Relaxed point defects in Ti2Sn3O10 (Cmm2)

Each is one defect in a periodic cell, named by the atoms that it adds and removes. Nearby atoms may have rearranged, and its site needn't be the most stable one. Unless it was free, the lattice is the bulk crystal's, which may come from another functional.

One O vacancy (O79Sn24Ti16, charge +2), loosely relaxed in r2SCAN:
119
Lattice="6.6335 -6.6432 0 -6.6335 -6.6432 0 0 0 -15.5515" pbc="T T T"
Ti 0.001 0 -15.549
O -0.003 -12.041 -14.038
Sn 0.002 -9.962 -14.033
O -3.31 -8.723 -14.035
O 3.31 -8.718 -14.035
O 0.013 -7.885 -14.031
Sn -3.291 -6.643 -14.035
Sn 3.304 -6.643 -14.037
O 0.013 -5.4 -14.031
O -3.31 -4.563 -14.036
O 3.311 -4.568 -14.034
Sn 0.002 -3.324 -14.033
O -0.002 -1.244 -14.039
O -1.351 -9.969 -12.492
O 1.349 -9.971 -12.489
Ti 3.312 -9.957 -12.546
O -4.679 -6.643 -12.535
O -1.962 -6.644 -12.493
Ti 0.015 -6.643 -12.543
O 1.982 -6.643 -12.478
O 4.678 -6.644 -12.514
Ti 6.631 -6.642 -12.55
O -1.351 -3.316 -12.493
O 1.349 -3.315 -12.489
Ti 3.312 -3.328 -12.544
O 0.009 -12.022 -10.974
O -3.323 -8.683 -10.985
O 3.325 -8.691 -10.982
O 0.012 -7.922 -10.989
Sn -3.364 -6.643 -10.999
Sn 3.375 -6.643 -10.951
O 0.01 -5.364 -10.988
O -3.32 -4.604 -10.986
O 3.326 -4.597 -10.982
O 0.011 -1.265 -10.974
Sn -0.01 -9.972 -10.933
Sn -0.01 -3.314 -10.934
Sn 3.3 -9.979 -9.375
Sn -6.598 -6.644 -9.353
O -1.991 -6.646 -9.401
Sn 0.056 -6.643 -9.398
Sn 3.3 -3.311 -9.374
O -1.282 -9.977 -9.289
O 1.257 -9.961 -9.298
O -4.547 -6.639 -9.299
O 2.072 -6.643 -9.331
O 4.604 -6.644 -9.269
O -1.282 -3.308 -9.288
O 1.256 -3.325 -9.298
Ti -3.108 -6.656 -7.991
Ti 3.244 -6.652 -7.864
Ti -0.011 -9.961 -7.801
O -3.352 -8.582 -7.753
O 3.298 -8.64 -7.765
O -0.042 -7.944 -7.77
O -0.041 -5.337 -7.772
O 3.298 -4.646 -7.763
Ti -0.012 -3.337 -7.802
O 0.074 -11.991 -7.702
O -3.351 -4.702 -7.746
O 0.077 -1.291 -7.701
O -1.339 -9.975 -6.382
O 1.319 -9.928 -6.381
O -2.116 -6.642 -6.373
O 1.964 -6.643 -6.369
O 4.551 -6.643 -6.35
O 1.319 -3.357 -6.379
O -1.338 -3.31 -6.382
Ti 3.297 -9.959 -6.338
Ti 0.029 -6.648 -6.326
Ti 6.346 -6.646 -6.326
Ti 3.292 -3.348 -6.332
O 0.072 -12.034 -4.861
O 0.069 -1.252 -4.86
Sn -0.006 -9.963 -4.797
O -3.362 -8.656 -4.829
O 3.303 -8.707 -4.818
O -0.043 -7.898 -4.811
Sn 3.257 -6.646 -4.758
O -0.044 -5.386 -4.81
O -3.363 -4.631 -4.829
O 3.303 -4.58 -4.82
Sn -0.007 -3.324 -4.796
Sn -3.152 -6.645 -4.671
O -1.302 -9.971 -3.203
O 1.276 -9.956 -3.194
Sn 3.301 -9.968 -3.163
Sn -6.602 -6.641 -3.18
O -4.566 -6.644 -3.197
O 2.038 -6.641 -3.157
O 4.622 -6.642 -3.219
O -1.302 -3.316 -3.201
O 1.277 -3.33 -3.194
Sn 3.302 -3.313 -3.161
O -1.974 -6.643 -3.082
Sn 0.037 -6.64 -3.137
Sn -0.01 -9.97 -1.584
Sn 3.362 -6.641 -1.574
Sn -0.01 -3.314 -1.583
O 0.01 -12.021 -1.548
O -3.323 -8.691 -1.53
O 3.325 -8.691 -1.536
O 0.016 -7.919 -1.52
Sn -3.335 -6.641 -1.535
O 0.016 -5.365 -1.518
O -3.323 -4.592 -1.533
O 3.326 -4.592 -1.536
O 0.01 -1.263 -1.548
O -1.349 -9.968 -0.022
O 1.348 -9.971 -0.026
Ti 3.312 -9.962 -0.001
O -4.668 -6.642 0
O -1.957 -6.642 -0.018
Ti 0.018 -6.643 -0.002
O 1.981 -6.642 -0.034
O 4.676 -6.642 -0.01
O -1.35 -3.317 -0.022
O 1.348 -3.315 -0.025
Ti 3.312 -3.323 0.001

One Ti vacancy (O80Sn24Ti15, charge -4), loosely relaxed in r2SCAN:
119
Lattice="6.6335 -6.6432 0 -6.6335 -6.6432 0 0 0 -15.5515" pbc="T T T"
Ti -3.31 -9.965 -15.544
Ti 3.309 -9.965 -15.544
O -0.001 -12.037 -14.051
O -3.319 -8.714 -14.064
O 3.318 -8.714 -14.064
O 0 -7.893 -14.05
O -0.001 -5.401 -14.058
O -3.316 -4.573 -14.064
O 3.315 -4.573 -14.064
O 0 -1.243 -14.058
Sn -0.001 -9.965 -14.009
Sn -3.317 -6.643 -14.04
Sn 3.316 -6.644 -14.04
Sn -0.001 -3.322 -14.035
Ti -0.001 -13.272 -12.504
Ti -3.304 -9.965 -12.5
O -1.351 -9.965 -12.492
O 1.35 -9.965 -12.492
Ti 3.304 -9.965 -12.5
O -1.969 -6.66 -12.516
Ti -0.001 -6.66 -12.504
O 1.968 -6.659 -12.516
O -4.665 -6.627 -12.516
O 4.664 -6.628 -12.516
O -1.339 -3.321 -12.516
O 1.338 -3.322 -12.516
O -3.382 -8.682 -11.066
O 3.38 -8.682 -11.066
O -3.253 -4.605 -11.066
O 3.252 -4.605 -11.066
O -0.001 -12.045 -11.031
O 0 -7.885 -11.031
O -0.001 -5.373 -11.021
O 0 -1.271 -11.021
Sn -3.317 -6.643 -10.937
Sn 3.316 -6.644 -10.937
Sn -0.001 -3.322 -10.927
Sn -0.001 -9.965 -10.813
O -1.388 -9.965 -9.447
O 1.387 -9.967 -9.446
Sn -0.001 -6.638 -9.354
Sn -3.313 -3.322 -9.368
Sn 3.312 -3.322 -9.368
Sn 0 -0.005 -9.354
O -4.587 -6.642 -9.349
O -2.048 -6.645 -9.349
O 2.046 -6.645 -9.349
O 4.586 -6.642 -9.349
O -1.284 -3.322 -9.349
O 1.283 -3.322 -9.349
O -0.001 -12.07 -7.752
O -3.354 -8.621 -7.774
O 3.352 -8.62 -7.775
O -0.001 -7.859 -7.752
Ti -3.317 -6.643 -7.783
Ti 3.317 -6.643 -7.783
O -0.001 -5.284 -7.795
O -3.281 -4.666 -7.774
O 3.28 -4.666 -7.774
O -0.001 -1.36 -7.795
Ti -0.001 -3.321 -7.723
Ti 0 -13.186 -6.394
O -2.008 -6.664 -6.367
Ti 0 -6.744 -6.394
O 2.007 -6.664 -6.368
O -4.626 -6.623 -6.368
O 4.625 -6.623 -6.367
O -1.311 -3.322 -6.364
O 1.31 -3.322 -6.364
Ti -3.232 -9.965 -6.349
Ti 3.231 -9.965 -6.35
O -1.487 -9.965 -6.17
O 1.486 -9.965 -6.171
Sn -0.001 -9.965 -4.868
O 0 -12.024 -4.791
O -3.411 -8.669 -4.758
O 3.409 -8.669 -4.758
O -0.001 -7.906 -4.791
Sn -3.318 -6.644 -4.787
Sn 3.316 -6.643 -4.786
O 0 -5.348 -4.768
O -3.224 -4.618 -4.758
O 3.222 -4.618 -4.758
Sn -0.001 -3.322 -4.783
O -0.001 -1.295 -4.768
O -1.286 -9.965 -3.183
O 1.285 -9.965 -3.183
Sn 3.314 -9.965 -3.181
O -2.027 -6.678 -3.158
O 2.026 -6.678 -3.158
O -4.608 -6.609 -3.158
Sn -0.001 -6.621 -3.189
O 4.606 -6.609 -3.158
Sn 3.318 -3.322 -3.181
Sn -0.001 -0.022 -3.189
O -1.29 -3.322 -3.137
O 1.288 -3.322 -3.137
Sn -0.001 -9.965 -1.603
Sn -3.318 -6.644 -1.585
Sn 3.316 -6.643 -1.585
Sn -0.001 -3.322 -1.575
O -0.001 -12.023 -1.529
O -3.317 -8.696 -1.519
O 3.316 -8.696 -1.519
O -0.001 -7.907 -1.529
O 0 -5.379 -1.514
O -3.317 -4.591 -1.519
O 3.316 -4.59 -1.519
O -0.001 -1.264 -1.514
O -1.339 -9.965 -0.022
O 1.338 -9.965 -0.022
O -4.663 -6.641 -0.026
O -1.972 -6.646 -0.027
Ti -0.001 -6.644 0.001
O 1.97 -6.646 -0.026
O 4.662 -6.641 -0.027
Ti 6.633 -6.641 0.001
O -1.347 -3.322 -0.022
O 1.346 -3.322 -0.022

One Ti vacancy (O80Sn24Ti15, charge -3, atomic moments summing to 0.8 μB), loosely relaxed in r2SCAN:
119
Lattice="6.6335 -6.6432 0 -6.6335 -6.6432 0 0 0 -15.5515" pbc="T T T"
Ti -3.311 -9.965 -15.544
Ti 3.31 -9.965 -15.544
O -3.317 -8.715 -14.058
O 3.316 -8.714 -14.058
O -0.001 -5.402 -14.053
O -3.317 -4.572 -14.058
O 3.316 -4.572 -14.058
O -0.001 -1.242 -14.052
O -0.001 -12.037 -14.045
Sn -0.001 -9.965 -14.014
O 0 -7.893 -14.045
Sn -3.317 -6.643 -14.041
Sn 3.316 -6.643 -14.041
Sn -0.001 -3.322 -14.033
Ti 0 -13.272 -12.513
Ti -3.305 -9.965 -12.508
O -1.35 -9.965 -12.488
O 1.349 -9.965 -12.488
Ti 3.304 -9.965 -12.508
O -1.969 -6.658 -12.511
Ti -0.001 -6.659 -12.513
O 1.968 -6.658 -12.511
O -4.665 -6.629 -12.511
O 4.664 -6.629 -12.511
O -1.342 -3.322 -12.511
O 1.34 -3.322 -12.511
O -3.369 -8.684 -11.051
O 3.368 -8.685 -11.051
O -3.265 -4.602 -11.051
O 3.264 -4.603 -11.051
O -0.001 -12.039 -11.017
O 0 -7.891 -11.017
O -0.001 -5.372 -11.017
O 0 -1.272 -11.017
Sn -3.317 -6.643 -10.939
Sn 3.316 -6.644 -10.939
Sn -0.001 -3.322 -10.931
Sn 0 -9.965 -10.832
O -1.38 -9.965 -9.428
O 1.376 -9.966 -9.423
Sn 0 -6.627 -9.357
Sn -3.3 -3.322 -9.371
Sn 3.298 -3.322 -9.371
Sn 0 -0.016 -9.357
O -4.586 -6.648 -9.343
O -2.048 -6.639 -9.344
O 2.048 -6.639 -9.343
O 4.585 -6.648 -9.344
O -1.277 -3.322 -9.342
O 1.276 -3.322 -9.343
O -0.001 -12.068 -7.76
O -3.347 -8.623 -7.776
O 3.346 -8.623 -7.776
O -0.001 -7.862 -7.76
Ti -3.317 -6.644 -7.795
Ti 3.317 -6.643 -7.795
O -0.001 -5.283 -7.787
O -3.288 -4.664 -7.776
O 3.287 -4.664 -7.776
O -0.001 -1.361 -7.787
Ti -0.001 -3.322 -7.729
Ti 0 -13.181 -6.385
O -2.007 -6.663 -6.376
Ti 0 -6.748 -6.385
O 2.006 -6.663 -6.376
O -4.628 -6.624 -6.376
O 4.626 -6.623 -6.376
O -1.315 -3.322 -6.37
O 1.314 -3.322 -6.37
Ti -3.224 -9.965 -6.343
Ti 3.223 -9.965 -6.342
O -1.477 -9.965 -6.181
O 1.475 -9.965 -6.18
Sn -0.001 -9.965 -4.86
O -0.001 -12.025 -4.796
O -3.405 -8.671 -4.768
O 3.404 -8.671 -4.768
O -0.001 -7.905 -4.795
Sn -3.318 -6.644 -4.787
Sn 3.316 -6.643 -4.787
O -0.001 -5.35 -4.777
O -3.23 -4.616 -4.768
O 3.229 -4.615 -4.768
Sn -0.001 -3.322 -4.784
O -0.001 -1.293 -4.777
O -1.287 -9.965 -3.186
O 1.286 -9.965 -3.186
Sn 3.315 -9.965 -3.178
O -2.028 -6.675 -3.165
O 2.026 -6.675 -3.165
O -4.607 -6.612 -3.165
Sn -0.001 -6.619 -3.186
O 4.606 -6.612 -3.165
Sn 3.318 -3.322 -3.178
Sn -0.001 -0.025 -3.186
O -1.289 -3.322 -3.143
O 1.288 -3.322 -3.143
Sn -0.001 -9.965 -1.6
Sn -3.318 -6.643 -1.584
Sn 3.316 -6.643 -1.584
Sn -0.001 -3.322 -1.574
O -0.001 -12.023 -1.532
O -3.318 -8.696 -1.521
O 3.317 -8.696 -1.521
O -0.001 -7.907 -1.532
O -0.001 -5.378 -1.515
O -3.317 -4.591 -1.521
O 3.315 -4.591 -1.521
O -0.001 -1.266 -1.515
Ti -0.001 -13.284 0
O -1.341 -9.965 -0.021
O 1.34 -9.965 -0.021
O -4.664 -6.641 -0.026
O -1.97 -6.646 -0.026
Ti -0.001 -6.645 0
O 1.969 -6.646 -0.026
O 4.663 -6.641 -0.026
O -1.347 -3.322 -0.02
O 1.346 -3.322 -0.02

One Sn vacancy (O80Sn23Ti16, charge -4), relaxed in r2SCAN:
119
Lattice="6.6335 -6.6432 0 -6.6335 -6.6432 0 0 0 -15.5515" pbc="T T T"
Ti 0.001 -13.203 -15.492
Ti -3.242 -9.965 -15.536
Ti 3.241 -9.964 -15.536
Ti 0.001 -6.726 -15.49
O 0.001 -12.086 -14.04
O -3.353 -8.705 -14.038
O 3.354 -8.705 -14.038
O 0.001 -7.844 -14.039
Sn -3.317 -6.645 -14.036
Sn 3.317 -6.644 -14.036
O 0.001 -5.395 -14.037
O -3.279 -4.584 -14.038
O 3.28 -4.584 -14.038
Sn 0.001 -3.322 -14.037
O 0 -1.25 -14.037
Ti 0 -13.21 -12.603
Ti -3.245 -9.967 -12.558
Ti 3.245 -9.968 -12.558
Ti 0 -6.721 -12.601
O -1.973 -6.678 -12.489
O 1.974 -6.678 -12.489
O -4.659 -6.611 -12.489
O 4.66 -6.611 -12.489
O -1.34 -3.323 -12.488
O 1.341 -3.323 -12.487
O -1.487 -9.967 -12.357
O 1.487 -9.966 -12.357
O 0 -12.017 -10.978
Sn 0.001 -9.966 -11.044
O 0 -7.916 -10.978
O 0.001 -5.369 -10.968
Sn 0.001 -3.323 -10.956
O 0 -1.278 -10.967
O -3.394 -8.668 -10.94
O 3.395 -8.668 -10.94
Sn -3.317 -6.645 -10.933
Sn 3.317 -6.645 -10.933
O -3.238 -4.621 -10.941
O 3.239 -4.622 -10.94
Sn 0 -6.633 -9.386
Sn -3.317 -3.323 -9.379
Sn 3.318 -3.323 -9.379
Sn 0.001 -0.014 -9.386
O -1.26 -9.967 -9.314
O 1.261 -9.967 -9.314
O -2.047 -6.666 -9.287
O 2.047 -6.667 -9.287
O -4.586 -6.622 -9.287
O 4.587 -6.622 -9.287
O -1.263 -3.324 -9.281
O 1.264 -3.323 -9.281
O 0 -11.964 -7.767
Ti 0.001 -9.966 -7.842
O -3.317 -8.642 -7.758
O 3.318 -8.641 -7.758
O 0 -7.968 -7.767
Ti -3.316 -6.645 -7.811
Ti 3.318 -6.644 -7.811
O 0.001 -5.327 -7.755
O -3.316 -4.648 -7.758
O 3.317 -4.648 -7.757
Ti 0.001 -3.323 -7.815
O 0 -1.319 -7.754
O -1.323 -9.967 -6.367
O 1.323 -9.966 -6.368
O -4.641 -6.642 -6.375
O -1.992 -6.647 -6.375
O 1.993 -6.648 -6.375
O 4.641 -6.642 -6.375
O -1.327 -3.323 -6.375
O 1.328 -3.323 -6.375
Ti 0.001 -13.278 -6.337
Ti -3.304 -9.967 -6.333
Ti 3.306 -9.966 -6.334
Ti 0.001 -6.654 -6.336
O 0.001 -12.023 -4.812
Sn 0.001 -9.967 -4.771
O -3.317 -8.698 -4.82
O 3.318 -8.698 -4.82
O 0 -7.91 -4.812
Sn -3.316 -6.645 -4.796
Sn 3.317 -6.645 -4.796
O 0.001 -5.381 -4.824
O -3.316 -4.592 -4.821
O 3.316 -4.592 -4.82
Sn 0.001 -3.323 -4.798
O 0 -1.265 -4.825
O -1.283 -9.967 -3.175
O 1.284 -9.966 -3.175
O -2.026 -6.672 -3.21
O 2.027 -6.673 -3.21
O -4.606 -6.618 -3.209
Sn 0.001 -6.629 -3.151
O 4.608 -6.617 -3.21
Sn -3.318 -3.324 -3.156
O -1.285 -3.323 -3.214
O 1.285 -3.322 -3.214
Sn 3.318 -3.324 -3.157
Sn 0.001 -0.018 -3.152
O -3.393 -8.67 -1.581
O 3.395 -8.67 -1.581
Sn -3.316 -6.645 -1.591
Sn 3.317 -6.645 -1.591
O 0.001 -5.371 -1.555
O -3.239 -4.62 -1.581
O 3.239 -4.62 -1.582
Sn 0.001 -3.323 -1.565
O 0 -1.275 -1.555
O 0.001 -12.021 -1.545
Sn 0 -9.966 -1.483
O 0 -7.912 -1.544
O -1.483 -9.968 -0.162
O 1.483 -9.967 -0.162
O -1.975 -6.678 -0.03
O 1.976 -6.679 -0.031
O -4.658 -6.612 -0.031
O 4.659 -6.611 -0.031
O -1.339 -3.323 -0.031
O 1.34 -3.322 -0.031

One Sn vacancy (O80Sn23Ti16, charge -3, atomic moments summing to 0.9 μB), loosely relaxed in r2SCAN:
119
Lattice="6.6335 -6.6432 0 -6.6335 -6.6432 0 0 0 -15.5515" pbc="T T T"
Ti 0 -13.204 -15.496
Ti -3.236 -9.966 -15.544
Ti 3.236 -9.965 -15.544
Ti 0 -6.727 -15.495
O 0.001 -12.089 -14.04
O -3.353 -8.707 -14.038
O 3.354 -8.707 -14.038
O 0 -7.842 -14.04
Sn -3.316 -6.645 -14.037
Sn 3.317 -6.645 -14.037
O 0.001 -5.391 -14.037
O -3.28 -4.582 -14.038
O 3.28 -4.582 -14.038
Sn 0.001 -3.323 -14.036
O 0 -1.255 -14.037
Ti 0.001 -13.208 -12.597
Ti 0.001 -6.725 -12.596
Ti -3.239 -9.967 -12.547
Ti 3.241 -9.967 -12.547
O -1.975 -6.677 -12.491
O 1.976 -6.677 -12.492
O -4.658 -6.613 -12.491
O 4.659 -6.613 -12.491
O -1.34 -3.323 -12.488
O 1.342 -3.323 -12.488
O -1.478 -9.966 -12.366
O 1.479 -9.966 -12.366
O 0.001 -12.017 -10.984
Sn 0 -9.966 -11.032
O -3.389 -8.672 -10.95
O 3.39 -8.672 -10.95
O 0.001 -7.916 -10.983
O 0.001 -5.368 -10.975
O -3.243 -4.618 -10.951
O 3.244 -4.618 -10.95
O 0.001 -1.278 -10.974
Sn -3.316 -6.645 -10.929
Sn 3.317 -6.645 -10.929
Sn 0 -3.323 -10.945
Sn 0 -6.631 -9.383
Sn -3.318 -3.323 -9.374
Sn 3.319 -3.323 -9.373
Sn 0.001 -0.014 -9.383
O -1.261 -9.966 -9.319
O 1.262 -9.966 -9.319
O -2.046 -6.665 -9.293
O 2.047 -6.665 -9.293
O -4.586 -6.624 -9.293
O 4.587 -6.624 -9.293
O -1.266 -3.323 -9.285
O 1.267 -3.323 -9.285
O 0 -11.963 -7.769
Ti 0.002 -9.966 -7.837
O -3.316 -8.641 -7.76
O 3.317 -8.641 -7.76
O 0 -7.969 -7.769
Ti -3.316 -6.645 -7.807
Ti 3.318 -6.644 -7.807
O 0 -5.326 -7.757
O -3.317 -4.648 -7.759
O 3.317 -4.648 -7.759
Ti 0.001 -3.323 -7.81
O 0 -1.32 -7.756
O -1.323 -9.966 -6.368
O 1.323 -9.966 -6.369
O -4.642 -6.642 -6.376
O -1.991 -6.647 -6.376
O 1.992 -6.647 -6.376
O 4.642 -6.642 -6.376
O -1.329 -3.323 -6.376
O 1.329 -3.323 -6.376
Ti 0.001 -13.278 -6.337
Ti -3.304 -9.966 -6.334
Ti 3.306 -9.966 -6.335
Ti 0.001 -6.654 -6.337
O 0.001 -12.022 -4.81
Sn 0.001 -9.966 -4.772
O -3.317 -8.696 -4.818
O 3.318 -8.697 -4.818
O 0 -7.91 -4.81
Sn -3.316 -6.645 -4.799
Sn 3.317 -6.645 -4.799
O 0.001 -5.38 -4.821
O -3.316 -4.593 -4.818
O 3.316 -4.593 -4.818
Sn 0 -3.323 -4.802
O 0 -1.266 -4.821
O -1.285 -9.966 -3.171
O 1.286 -9.966 -3.171
O -2.028 -6.67 -3.203
O 2.029 -6.67 -3.203
O -4.605 -6.619 -3.203
Sn 0.001 -6.63 -3.155
O 4.606 -6.619 -3.203
Sn -3.318 -3.323 -3.164
O -1.285 -3.323 -3.21
O 1.286 -3.322 -3.211
Sn 3.319 -3.323 -3.164
Sn 0 -0.016 -3.156
O -3.389 -8.674 -1.572
O 3.39 -8.674 -1.572
Sn -3.316 -6.645 -1.591
Sn 3.317 -6.645 -1.591
O -3.244 -4.615 -1.572
O 3.244 -4.615 -1.572
Sn 0.001 -3.323 -1.575
O 0.001 -12.021 -1.541
Sn 0.001 -9.966 -1.493
O 0 -7.912 -1.54
O 0.001 -5.371 -1.55
O 0 -1.275 -1.55
O -1.474 -9.967 -0.152
O 1.474 -9.966 -0.152
O -1.975 -6.676 -0.029
O 1.976 -6.676 -0.029
O -4.658 -6.613 -0.029
O 4.659 -6.613 -0.029
O -1.34 -3.323 -0.031
O 1.341 -3.322 -0.031

One interstitial O atom (O81Sn24Ti16, charge -2), loosely relaxed in r2SCAN:
121
Lattice="6.6335 -6.6432 0 -6.6335 -6.6432 0 0 0 -15.5515" pbc="T T T"
Ti 3.292 -9.979 -15.531
Ti -0.001 -6.658 -15.545
Ti 3.287 -3.338 -15.54
O -0.037 -12.057 -14.057
O -3.32 -8.723 -14.06
O 3.307 -8.726 -14.084
O -0.019 -5.397 -14.052
O -3.326 -4.603 -14.11
Sn -0.045 -9.974 -14.047
O -0.004 -7.895 -14.038
Sn -3.302 -6.66 -14.037
Sn 3.312 -6.658 -14.017
O 3.318 -4.574 -14.046
Sn -0.037 -3.322 -14.031
O -0.015 -1.25 -14.043
O 1.303 -10.069 -12.56
Ti 0.01 -13.273 -12.527
Ti -3.322 -9.956 -12.503
O -1.359 -9.957 -12.481
O -4.663 -6.657 -12.507
O -1.98 -6.634 -12.483
Ti 0.032 -6.628 -12.518
O 1.966 -6.59 -12.492
O 4.669 -6.645 -12.478
Ti -3.346 -3.358 -12.514
O -1.357 -3.323 -12.476
O 1.331 -3.284 -12.52
O 3.048 -8.701 -11.302
O 3.228 -4.585 -11.071
O 0.072 -11.997 -11.045
O -3.317 -8.704 -10.986
O 0.019 -7.901 -11.009
O 0.006 -5.371 -11.02
O -3.322 -4.575 -10.96
O -0.029 -1.254 -10.983
Sn 0.044 -9.946 -10.939
Sn 3.385 -6.674 -10.87
Sn -3.336 -6.639 -10.913
Sn 0.035 -3.314 -10.926
Sn 3.365 -9.856 -9.354
O 4.173 -7.977 -9.359
Sn 0.009 -6.619 -9.364
Sn 6.576 -6.589 -9.37
Sn 3.368 -3.416 -9.361
O -1.228 -9.877 -9.321
O 1.311 -9.912 -9.318
O -2.035 -6.654 -9.316
O -4.619 -6.645 -9.317
O 2.029 -6.565 -9.325
O 4.657 -5.821 -9.31
O -1.209 -3.534 -9.312
O 1.31 -3.319 -9.32
Ti 3.483 -6.77 -7.943
Ti 0.023 -9.919 -7.778
O -3.315 -8.648 -7.789
O 0.033 -7.958 -7.761
Ti -3.289 -6.682 -7.795
O -3.332 -4.631 -7.803
Ti -0.006 -3.323 -7.809
O -0.042 -1.313 -7.804
O 0.083 -11.941 -7.719
O 0.024 -5.326 -7.74
O 3.228 -4.636 -7.693
O 3.114 -8.644 -7.453
O -1.335 -9.955 -6.397
O -4.639 -6.665 -6.364
Ti -6.605 -6.618 -6.352
O -2.004 -6.639 -6.392
O 1.993 -6.615 -6.363
O 4.661 -6.644 -6.405
Ti 3.281 -3.36 -6.354
O -1.329 -3.339 -6.395
O 1.301 -3.291 -6.354
O 1.278 -10.024 -6.317
Ti 0.123 -6.621 -6.33
Ti -3.357 -3.399 -6.322
O -0.03 -12.027 -4.801
Sn -0.054 -9.971 -4.781
O -3.318 -8.706 -4.786
O 3.323 -8.717 -4.761
O -0.014 -7.923 -4.797
Sn -3.297 -6.675 -4.792
Sn 3.332 -6.675 -4.829
O -0.014 -5.373 -4.796
O -3.326 -4.632 -4.756
O 3.323 -4.605 -4.807
Sn -0.038 -3.319 -4.795
O -0.019 -1.277 -4.805
O -1.318 -9.981 -3.165
O 1.258 -9.987 -3.181
Sn 3.293 -9.977 -3.158
O -4.617 -6.667 -3.186
O -2.028 -6.667 -3.165
Sn -0.001 -6.656 -3.171
O 2.026 -6.642 -3.197
O 4.596 -6.645 -3.183
O -1.305 -3.341 -3.17
O 1.265 -3.336 -3.185
Sn 3.288 -3.337 -3.172
Sn -0.011 -0.019 -3.176
Sn -0.014 -9.981 -1.586
Sn -3.337 -6.657 -1.586
Sn 3.3 -6.657 -1.59
Sn -0.015 -3.34 -1.585
O -0.011 -12.035 -1.533
O -3.343 -8.71 -1.529
O 3.292 -8.703 -1.532
O 0.004 -7.925 -1.527
O -0.002 -5.389 -1.528
O -3.337 -4.608 -1.533
O 3.292 -4.604 -1.528
O -0.014 -1.286 -1.531
O -1.369 -9.974 -0.039
O 1.318 -9.979 -0.028
O -4.676 -6.665 -0.019
O -1.972 -6.67 -0.039
O 4.65 -6.653 -0.026
O 1.961 -6.645 -0.018
O -1.358 -3.327 -0.032
O 1.325 -3.332 -0.018
Ti -0.01 -0.019 -0.003

One interstitial O atom (O81Sn24Ti16, charge -1, atomic moments summing to 0.9 μB), loosely relaxed in r2SCAN:
121
Lattice="6.6335 -6.6432 0 -6.6335 -6.6432 0 0 0 -15.5515" pbc="T T T"
Ti 3.292 -9.957 -15.546
O -3.322 -8.705 -14.073
O -0.033 -1.243 -14.054
O -0.011 -12.042 -14.043
Sn -0.033 -9.965 -14.033
O 3.318 -8.716 -14.048
O -0.032 -7.892 -14.047
Sn -3.318 -6.638 -14.039
Sn 3.312 -6.638 -14.046
O -0.017 -5.398 -14.047
O -3.334 -4.568 -14.042
O 3.295 -4.558 -14.046
Sn -0.036 -3.316 -14.042
Ti -0.001 -13.265 -12.522
O -1.367 -9.979 -12.483
O 1.331 -9.964 -12.517
Ti 3.3 -9.979 -12.516
O -4.67 -6.66 -12.511
O -1.987 -6.625 -12.485
Ti -0.017 -6.643 -12.534
O 1.949 -6.647 -12.531
O 4.653 -6.61 -12.499
O -1.365 -3.339 -12.49
O 1.311 -3.266 -12.524
Ti 3.287 -3.292 -12.531
O 3.148 -4.535 -11.08
O 0.083 -12.026 -11.035
O -3.32 -8.677 -10.997
O 3.269 -8.672 -11.049
O -0.002 -7.921 -11.011
Sn 3.282 -6.605 -10.964
O 0.022 -5.389 -11.009
O -3.341 -4.563 -10.984
O -0.04 -1.278 -10.997
Sn 0.011 -9.974 -10.933
Sn -3.355 -6.622 -10.916
Sn 0 -3.337 -10.933
O 4.581 -5.859 -9.507
Sn 0.007 -6.665 -9.37
Sn 6.568 -6.673 -9.359
Sn 3.327 -3.345 -9.376
O 1.279 -9.96 -9.319
O -1.267 -9.934 -9.326
Sn 3.346 -9.871 -9.346
O -4.622 -6.66 -9.315
O 2.057 -6.675 -9.334
O -2.045 -6.649 -9.32
O -1.253 -3.471 -9.309
O 1.273 -3.323 -9.324
O 4.593 -7.769 -8.969
Ti 3.46 -6.684 -7.895
O 0 -11.99 -7.766
Ti 0.029 -9.977 -7.793
O -3.335 -8.65 -7.77
O 0.013 -7.991 -7.764
Ti -3.297 -6.652 -7.799
O 0.037 -5.35 -7.767
O -3.334 -4.652 -7.792
Ti 0.04 -3.354 -7.787
O 3.258 -4.634 -7.737
O 0.124 -1.357 -7.712
O 3.082 -8.698 -7.616
O -1.341 -9.979 -6.388
O 4.661 -6.664 -6.39
O -4.627 -6.624 -6.352
O -1.996 -6.649 -6.396
O 2.002 -6.646 -6.376
O -1.345 -3.342 -6.402
Ti 3.318 -3.348 -6.351
O 1.272 -10.055 -6.34
Ti -6.584 -6.659 -6.335
Ti 0.104 -6.66 -6.34
Ti -3.338 -3.4 -6.326
O 1.306 -3.361 -6.345
O -0.024 -12.036 -4.79
Sn -0.047 -9.986 -4.781
O -3.324 -8.707 -4.803
O 3.307 -8.72 -4.8
O -0.009 -7.935 -4.808
Sn -3.29 -6.668 -4.793
Sn 3.328 -6.671 -4.82
O -0.021 -5.389 -4.806
O -3.32 -4.621 -4.77
O 3.327 -4.609 -4.807
Sn -0.042 -3.337 -4.794
O -0.008 -1.291 -4.802
O -1.317 -9.97 -3.168
O 1.261 -9.973 -3.178
Sn 3.289 -9.967 -3.164
O -4.611 -6.663 -3.188
O -2.028 -6.663 -3.168
Sn -0.003 -6.665 -3.175
O 2.022 -6.655 -3.198
O 4.597 -6.667 -3.185
O -1.313 -3.332 -3.174
O 1.263 -3.338 -3.188
Sn 3.287 -3.333 -3.178
Sn -0.007 -0.02 -3.17
Sn -0.019 -9.979 -1.582
Sn -3.338 -6.646 -1.587
Sn 3.3 -6.644 -1.598
Sn -0.017 -3.335 -1.589
O -0.009 -12.028 -1.535
O -3.34 -8.701 -1.534
O 3.293 -8.697 -1.523
O -0.008 -7.924 -1.526
O -0.006 -5.386 -1.537
O -3.342 -4.594 -1.527
O 3.292 -4.596 -1.537
O -0.009 -1.282 -1.525
O -1.366 -9.978 -0.028
O 1.326 -9.967 -0.018
O -4.677 -6.643 -0.022
O -1.981 -6.637 -0.034
Ti -0.009 -6.645 -0.007
O 1.957 -6.645 -0.03
O 4.65 -6.635 -0.038
O -1.367 -3.332 -0.035
O 1.324 -3.328 -0.027
Ti 3.293 -3.32 -0.004
Ti -0.009 -0.011 0.001
